Relaxed structures from a DFT study of an O vacancy holding one H in amorphous In-Sn oxide (In:Sn = 9:1)

They can include metastable forms and reference structures, such as a clean host or a free molecule. Learned potentials proposed many of the starting structures, and made any amorphous part.

A periodic cell (HIn54O92Sn6, charge +1), relaxed in r2SCAN:
153
Lattice="12.6427 0 0 0 12.6427 0 0 0 12.6427" pbc="T T T"
O 6.115 9.498 0.037
O 11.806 10.873 0.116
O 10.518 1.472 0.226
O 3.498 7.656 0.192
O 1.693 12.623 0.193
O 12.356 5.14 0.273
O 5.426 4.079 0.471
In 1.377 7.669 0.455
Sn 4.062 9.521 0.64
In 10.581 9.484 0.947
In 6.715 11.415 0.855
In 8.617 1.917 1.008
O 9.969 3.983 0.978
In 1.846 1.997 1.076
Sn 10.558 6.044 1.117
O 8.773 8.543 1.094
O 2.054 9.634 1.102
O 5.913 6.745 1.23
O 11.657 7.742 1.165
O 8.49 12.451 1.155
O 3.921 1.338 1.324
O 4.535 11.38 1.364
O 2.607 3.942 1.532
In 7.142 4.903 1.578
In 0.75 11.239 1.555
O 12.605 2.899 1.78
H 10.174 3.735 1.897
In 4.484 3.262 2.153
O 8.829 6.003 2.255
O 1.469 6.895 2.315
In 0.872 4.837 2.363
O 4.245 8.937 2.836
O 10.089 10.319 2.802
O 7.193 10.657 2.839
O 12.115 12.275 2.801
O 9.733 1.525 2.946
O 11.539 5.631 2.949
In 3.556 0.072 2.952
O 0.162 9.579 2.956
O 1.762 1.384 3.185
In 11.916 1.589 3.224
In 5.175 7.032 3.16
In 8.919 12.067 3.244
O 5.578 4.896 3.281
In 8.569 8.913 3.269
In 2.193 9.014 3.412
In 12.155 7.65 3.531
O 2.248 11.151 3.627
O 7.199 0.67 3.852
O 4.404 2.035 3.895
O 6.718 8.152 3.988
Sn 8.219 2.369 4.112
O 10.107 7.725 4.131
In 5.629 10.148 4.092
O 1.519 4.42 4.338
In 9.597 5.796 4.253
O 9.603 3.796 4.427
In 11.809 10.912 4.38
In 2.569 2.679 4.734
O 1.379 7.542 4.748
O 4.576 11.924 4.709
O 10.062 11.874 5.018
O 12.012 2.317 5.154
O 4.454 6.789 5.245
In 5.657 1.044 5.338
In 5.813 4.87 5.433
O 11.926 9.026 5.424
O 6.783 2.972 5.47
In 2.483 5.861 5.472
O 8.561 9.563 5.469
O 7.775 5.982 5.556
In 2.529 11.526 5.755
O 9.067 1.713 5.882
O 3.761 4.201 5.956
O 2.312 1.157 6.136
In 7.328 8.072 6.102
O 5.698 9.621 6.133
O 0.394 11.663 6.145
Sn 10.459 3.162 6.201
O 2.752 9.383 6.169
O 10.681 5.255 6.401
In 10.237 9.093 6.607
In 0.279 1.236 6.7
In 0.932 8.49 6.678
In 9.14 12.442 6.804
O 6.947 12.631 6.808
In 4.331 8.176 7.07
O 4.935 1.859 7.211
O 1.28 6.369 7.206
In 8.687 5.505 7.41
O 11.062 0.592 7.528
O 6.304 4.673 7.6
In 5.669 11.135 7.605
O 3.608 11.701 7.63
In 7.249 2.245 7.697
O 11.873 3.112 7.733
O 9.157 7.628 7.671
O 9.07 3.49 7.812
In 12.292 5.213 7.84
O 6.306 7.568 7.825
In 4.389 3.828 7.982
O 12.082 9.389 7.958
O 9.825 10.773 7.957
In 3.163 1.004 8.271
O 4.01 6.305 8.297
In 12.099 11.554 8.277
O 1.01 0.517 8.566
O 8.721 0.951 8.818
O 2.717 2.986 8.759
O 4.55 9.5 8.758
O 1.79 8.507 8.965
In 10.584 1.938 9.181
Sn 6.01 6.123 9.171
O 11.496 6.78 9.168
O 6.805 11.027 9.404
O 6.214 1.9 9.529
O 8.124 5.728 9.482
In 2.287 6.52 9.455
In 2.833 10.485 9.515
O 0.835 4.911 9.624
In 8.891 10.309 9.737
In 9.515 7.386 9.839
Sn 12.523 8.849 9.847
O 0.697 10.752 9.99
O 5.193 4.563 10.142
O 2.996 12.546 10.214
O 11.5 0.304 10.317
In 7.339 0.358 10.347
O 10.627 9.15 10.492
In 5.771 9.407 10.475
O 10.702 3.605 10.595
O 7.914 8.621 10.568
In 2.354 3.569 10.721
In 0.945 0.303 10.754
O 5.627 7.26 10.828
In 12.081 5.729 10.939
In 8.798 4.424 11.104
O 0.591 7.555 11.212
O 8.739 11.67 11.237
In 5.727 2.873 11.33
O 2.789 5.533 11.276
O 3.934 10.286 11.374
O 3.761 2.236 11.498
O 0.896 2.351 11.668
O 10.12 6.204 11.687
O 7.852 2.613 11.751
O 6.042 0.154 12.006
In 3.938 0.12 12.129
In 10.482 12.293 12.068
In 4.606 5.945 12.236
O 7.577 5.59 12.263
In 11.709 3.067 12.478
In 7.351 7.684 12.518

A periodic cell (HIn54O92Sn6, charge +1), relaxed in HSE06:
153
Lattice="12.6427 0 0 0 12.6427 0 0 0 12.6427" pbc="T T T"
O 6.096 9.489 0.038
O 3.482 7.662 0.23
O 11.739 10.894 0.154
O 1.665 12.629 0.206
O 10.448 1.509 0.3
O 12.357 5.112 0.265
O 5.391 4.114 0.428
In 1.372 7.691 0.457
Sn 4.053 9.529 0.635
O 9.987 4 0.947
In 6.697 11.398 0.862
In 8.521 1.96 1.037
In 10.555 9.478 0.975
In 1.827 1.983 1.109
Sn 10.577 6.014 1.11
O 8.72 8.619 1.112
O 2.044 9.648 1.108
O 5.92 6.747 1.23
O 11.609 7.736 1.175
O 8.426 12.492 1.173
O 3.91 1.337 1.315
O 4.522 11.378 1.356
O 2.595 3.918 1.546
In 7.145 4.875 1.54
In 0.713 11.242 1.538
O 12.594 2.873 1.798
H 10.155 3.721 1.858
In 4.485 3.265 2.119
O 8.832 5.987 2.212
O 1.416 6.884 2.29
In 0.868 4.819 2.366
O 4.238 8.932 2.833
O 10.072 10.351 2.806
O 11.543 5.611 2.941
O 0.15 9.584 2.946
O 7.173 10.675 2.859
O 12.164 12.287 2.851
In 3.553 0.075 2.951
O 9.725 1.52 2.992
O 1.801 1.378 3.197
In 11.872 1.592 3.244
In 5.195 7.037 3.156
In 8.892 12.079 3.245
O 5.583 4.902 3.265
In 8.566 8.937 3.288
In 2.184 9.031 3.38
In 12.16 7.639 3.497
O 2.284 11.132 3.666
O 7.212 0.691 3.881
O 4.423 2.057 3.877
O 10.115 7.708 4.049
O 6.709 8.175 3.983
In 5.606 10.152 4.087
Sn 8.258 2.342 4.179
In 9.565 5.801 4.203
O 1.56 4.422 4.328
In 11.773 10.894 4.372
O 9.572 3.815 4.477
In 2.597 2.68 4.732
O 1.403 7.563 4.714
O 4.59 11.947 4.691
O 10.038 11.859 5.022
O 11.982 2.309 5.176
O 4.451 6.793 5.223
In 5.66 1.053 5.333
In 5.812 4.864 5.408
O 11.894 9.015 5.412
O 6.802 2.967 5.477
In 2.5 5.867 5.464
O 7.783 6.002 5.531
O 8.582 9.502 5.469
In 2.538 11.52 5.766
O 9.106 1.705 5.934
O 3.776 4.205 5.964
O 2.285 1.175 6.137
In 7.302 8.068 6.086
O 5.689 9.647 6.127
O 0.408 11.65 6.14
Sn 10.459 3.193 6.232
O 2.728 9.388 6.253
O 10.697 5.251 6.438
In 0.916 8.463 6.633
In 10.233 9.061 6.633
In 0.268 1.24 6.709
In 9.18 12.421 6.832
O 6.974 12.637 6.82
In 4.329 8.208 7.082
O 4.937 1.834 7.198
O 1.263 6.367 7.167
In 8.662 5.509 7.394
O 6.293 4.744 7.541
O 11.105 0.523 7.584
In 5.682 11.148 7.614
O 3.627 11.723 7.619
In 7.303 2.191 7.688
O 9.171 7.599 7.686
O 11.858 3.097 7.756
O 9.041 3.509 7.79
O 6.314 7.611 7.824
In 12.296 5.216 7.857
O 12.106 9.342 7.939
In 4.443 3.78 7.965
O 9.817 10.73 7.958
In 12.191 11.492 8.201
In 3.146 1 8.263
O 4.01 6.379 8.276
O 1.019 0.511 8.566
O 8.763 0.946 8.833
O 2.759 2.979 8.769
O 4.557 9.537 8.764
O 1.79 8.481 9.034
Sn 5.997 6.141 9.132
In 10.62 1.911 9.209
O 11.51 6.77 9.186
In 2.313 6.506 9.443
O 6.824 11.014 9.403
O 6.258 1.883 9.501
O 8.111 5.728 9.473
In 2.828 10.461 9.541
O 0.852 4.929 9.622
In 9.51 7.369 9.84
Sn 12.519 8.816 9.836
In 8.908 10.299 9.754
O 5.197 4.534 10.014
O 0.671 10.739 9.953
O 2.982 12.521 10.234
In 7.345 0.34 10.342
O 11.533 0.424 10.448
O 10.628 9.125 10.45
In 5.776 9.398 10.473
O 10.699 3.592 10.605
O 7.92 8.618 10.588
In 2.386 3.562 10.723
In 0.952 0.313 10.759
O 5.612 7.245 10.803
In 12.093 5.725 10.949
In 8.807 4.436 11.101
O 2.841 5.523 11.242
O 8.776 11.691 11.218
In 5.748 2.923 11.267
O 0.539 7.569 11.258
O 3.924 10.227 11.366
O 3.817 2.233 11.455
O 0.93 2.374 11.693
O 7.829 2.649 11.728
O 10.13 6.196 11.683
O 6.039 0.08 11.975
In 3.953 0.161 12.121
In 10.459 12.35 12.116
O 7.58 5.607 12.25
In 4.606 5.99 12.254
In 11.703 3.034 12.476
In 7.361 7.688 12.535

A periodic cell (HIn54O92Sn6, charge +1), relaxed in r2SCAN:
153
Lattice="12.6427 0 0 0 12.6427 0 0 0 12.6427" pbc="T T T"
O 11.763 10.87 0.047
O 6.176 9.494 0.093
O 3.493 7.664 0.237
O 1.63 12.619 0.223
O 10.551 1.524 0.268
O 12.402 5.21 0.251
O 5.311 4.069 0.431
In 1.359 7.674 0.468
In 10.508 9.317 0.541
O 9.861 4.166 0.606
Sn 4.074 9.528 0.68
In 6.703 11.492 0.883
In 8.687 2.121 1.046
Sn 10.521 6.112 1.029
O 9.061 7.84 1.041
In 1.778 2.006 1.077
O 11.778 7.772 1.072
O 8.425 12.637 1.131
O 5.913 6.74 1.248
O 2.054 9.648 1.15
O 3.844 1.335 1.331
O 4.522 11.393 1.394
O 2.56 3.952 1.515
In 6.993 4.842 1.518
In 0.626 11.194 1.507
O 12.582 2.945 1.79
In 4.405 3.255 2.152
O 1.473 6.91 2.342
O 9.893 10.279 2.308
H 9.183 4.626 2.413
In 0.839 4.862 2.356
O 8.813 5.526 2.48
O 7.212 10.663 2.815
O 12.058 12.269 2.814
O 11.497 5.688 2.892
O 4.266 8.96 2.858
In 3.495 0.071 2.97
O 9.782 1.519 2.982
O 0.16 9.636 3.004
In 9.023 12.078 3.112
O 1.712 1.408 3.212
In 11.94 1.614 3.228
In 5.187 7.05 3.179
O 5.521 4.886 3.264
In 8.622 8.967 3.282
In 12.182 7.692 3.448
In 2.21 9.058 3.431
O 2.219 11.175 3.732
O 7.242 0.64 3.854
O 4.37 2.026 3.892
O 10.13 7.726 4.014
O 6.769 8.158 3.957
Sn 8.263 2.328 4.133
In 5.669 10.172 4.097
O 1.515 4.444 4.337
O 9.607 3.788 4.503
In 9.754 5.812 4.46
In 12.003 10.981 4.491
O 4.594 11.933 4.703
In 2.552 2.695 4.763
O 1.405 7.586 4.754
O 10.088 11.719 4.926
O 12.032 2.291 5.182
O 4.493 6.802 5.247
In 5.678 1.049 5.304
O 6.808 2.964 5.439
In 5.833 4.857 5.409
O 11.933 9.021 5.442
In 2.502 5.89 5.452
O 8.598 9.526 5.46
O 7.812 5.989 5.563
In 2.598 11.543 5.821
O 9.102 1.637 5.877
O 3.772 4.216 5.952
In 7.34 8.055 6.099
O 5.733 9.636 6.138
O 2.337 1.175 6.18
Sn 10.465 3.106 6.233
O 2.781 9.402 6.212
O 0.456 11.679 6.225
O 10.674 5.242 6.44
In 10.259 9.094 6.638
In 0.948 8.505 6.698
In 9.173 12.368 6.728
In 0.312 1.265 6.76
O 6.984 12.618 6.798
In 4.355 8.2 7.093
O 4.978 1.867 7.189
O 1.296 6.373 7.188
In 8.608 5.434 7.448
O 11.061 0.575 7.517
O 6.321 4.728 7.564
In 5.712 11.138 7.642
In 7.252 2.124 7.721
O 11.887 3.109 7.74
O 9.178 7.594 7.657
O 3.66 11.731 7.676
O 9.048 3.422 7.793
In 12.313 5.219 7.831
O 6.336 7.609 7.853
In 4.425 3.83 7.971
O 12.07 9.443 7.984
O 9.793 10.755 7.968
In 3.199 1.016 8.331
O 4.028 6.351 8.297
In 12.1 11.587 8.359
O 1.011 0.543 8.623
O 2.739 2.997 8.748
O 4.572 9.52 8.789
O 8.733 0.902 8.876
O 1.796 8.527 8.922
O 11.569 6.865 9.132
In 10.574 1.922 9.202
Sn 6.021 6.142 9.178
In 2.293 6.539 9.439
O 6.824 11.043 9.446
O 6.165 1.823 9.522
O 8.116 5.716 9.506
In 2.842 10.479 9.547
O 0.855 4.915 9.594
In 9.522 7.381 9.796
Sn 12.529 8.841 9.848
In 8.886 10.336 9.764
O 0.713 10.74 10.027
O 5.183 4.546 10.067
O 11.459 0.257 10.33
O 2.971 12.527 10.252
In 7.381 0.402 10.451
O 10.749 3.61 10.517
In 5.79 9.436 10.513
O 7.936 8.624 10.594
O 10.638 9.149 10.611
In 2.334 3.563 10.714
In 0.908 0.303 10.804
O 5.624 7.268 10.848
In 12.116 5.749 10.904
In 8.884 4.409 11.22
O 2.794 5.531 11.247
O 0.676 7.557 11.173
In 5.717 2.885 11.284
O 8.715 11.605 11.338
O 3.953 10.263 11.41
O 3.753 2.229 11.468
O 10.167 6.283 11.552
O 0.862 2.371 11.68
O 7.83 2.555 11.698
O 5.994 0.132 12.008
In 3.908 0.136 12.147
O 7.503 5.548 12.24
In 4.564 5.965 12.241
In 10.426 12.344 12.152
In 11.665 3.171 12.505
In 7.33 7.631 12.479

A periodic cell (HIn54O92Sn6, charge +1), relaxed in HSE06:
153
Lattice="12.6427 0 0 0 12.6427 0 0 0 12.6427" pbc="T T T"
O 6.164 9.484 0.1
O 11.712 10.867 0.096
O 12.4 5.192 0.239
O 1.595 12.628 0.227
O 10.492 1.535 0.268
O 3.476 7.67 0.269
O 5.288 4.103 0.41
In 1.345 7.696 0.474
O 9.873 4.189 0.602
In 10.506 9.327 0.663
Sn 4.067 9.531 0.675
In 6.673 11.472 0.902
Sn 10.527 6.113 1.015
O 9.083 7.829 0.999
In 1.758 1.991 1.101
In 8.624 2.111 1.054
O 11.775 7.767 1.078
O 5.923 6.744 1.25
O 2.045 9.659 1.154
O 8.365 12.634 1.158
O 3.832 1.331 1.324
O 4.507 11.387 1.387
O 2.542 3.925 1.522
In 6.992 4.826 1.505
In 0.615 11.204 1.509
O 12.567 2.92 1.801
In 4.399 3.259 2.124
In 0.832 4.853 2.35
O 1.448 6.901 2.325
H 9.185 4.625 2.354
O 9.86 10.287 2.382
O 8.809 5.514 2.468
O 7.182 10.664 2.847
O 11.503 5.683 2.874
O 4.26 8.955 2.858
O 12.103 12.274 2.853
In 3.492 0.078 2.973
O 9.769 1.502 2.998
O 0.146 9.636 3.004
In 8.973 12.09 3.129
O 1.736 1.403 3.217
In 11.905 1.611 3.242
In 5.204 7.058 3.177
O 5.512 4.899 3.252
In 12.189 7.678 3.439
In 8.614 8.991 3.376
In 2.201 9.067 3.401
O 2.258 11.156 3.749
O 7.247 0.66 3.879
O 4.379 2.046 3.873
O 10.13 7.699 3.954
O 6.758 8.174 3.981
In 5.633 10.174 4.106
Sn 8.282 2.323 4.158
O 1.548 4.448 4.318
In 9.738 5.805 4.438
O 9.605 3.786 4.513
In 11.965 10.96 4.495
O 1.427 7.609 4.731
O 4.6 11.959 4.694
In 2.567 2.699 4.753
O 10.059 11.707 4.929
O 12.009 2.284 5.191
O 4.484 6.806 5.231
In 5.681 1.066 5.298
O 6.816 2.974 5.418
In 5.827 4.856 5.387
In 2.511 5.895 5.437
O 11.904 9 5.443
O 8.615 9.473 5.504
O 7.821 6.004 5.558
In 2.596 11.537 5.825
O 9.123 1.635 5.898
O 3.777 4.221 5.954
In 7.316 8.046 6.112
O 5.722 9.656 6.143
O 2.32 1.195 6.174
Sn 10.458 3.127 6.243
O 0.457 11.676 6.205
O 2.762 9.411 6.276
O 10.676 5.237 6.436
In 0.302 1.258 6.748
In 0.94 8.488 6.673
In 10.267 9.071 6.689
In 9.198 12.364 6.743
O 7.004 12.621 6.809
O 1.276 6.367 7.144
In 4.347 8.227 7.11
O 5 1.861 7.181
In 8.591 5.439 7.444
O 11.088 0.541 7.545
O 6.301 4.787 7.521
In 5.721 11.152 7.649
In 7.284 2.088 7.724
O 11.867 3.11 7.743
O 9.191 7.572 7.682
O 3.678 11.755 7.659
O 9.018 3.437 7.763
In 12.31 5.225 7.83
In 4.458 3.805 7.949
O 6.332 7.643 7.866
O 12.1 9.439 7.965
O 9.786 10.742 7.971
In 3.188 1.015 8.311
O 4.026 6.406 8.292
In 12.156 11.568 8.339
O 1.027 0.541 8.609
O 2.783 2.986 8.764
O 4.572 9.553 8.797
O 8.759 0.913 8.89
O 1.79 8.498 8.95
O 11.589 6.852 9.129
In 10.598 1.906 9.212
Sn 6.012 6.155 9.157
In 2.307 6.527 9.431
O 6.837 11.03 9.444
O 6.201 1.818 9.516
O 8.1 5.719 9.499
O 0.868 4.925 9.586
In 2.84 10.461 9.574
In 9.523 7.37 9.806
Sn 12.53 8.819 9.828
In 8.897 10.327 9.774
O 5.196 4.532 9.984
O 0.714 10.725 10.007
O 2.971 12.514 10.266
O 11.507 0.29 10.356
In 7.384 0.392 10.451
O 10.735 3.576 10.528
O 10.641 9.141 10.525
In 5.796 9.431 10.513
O 7.937 8.627 10.606
In 2.359 3.56 10.718
In 0.935 0.327 10.798
O 5.622 7.258 10.839
In 12.138 5.753 10.906
In 5.735 2.933 11.243
In 8.894 4.411 11.233
O 2.836 5.523 11.218
O 0.649 7.571 11.197
O 8.757 11.641 11.307
O 3.798 2.238 11.447
O 3.949 10.209 11.404
O 10.186 6.266 11.529
O 0.881 2.387 11.689
O 7.806 2.58 11.7
O 5.994 0.06 11.985
In 3.928 0.18 12.138
In 10.454 12.367 12.126
O 7.515 5.553 12.244
In 4.56 6.004 12.259
In 11.649 3.16 12.515
In 7.338 7.628 12.481
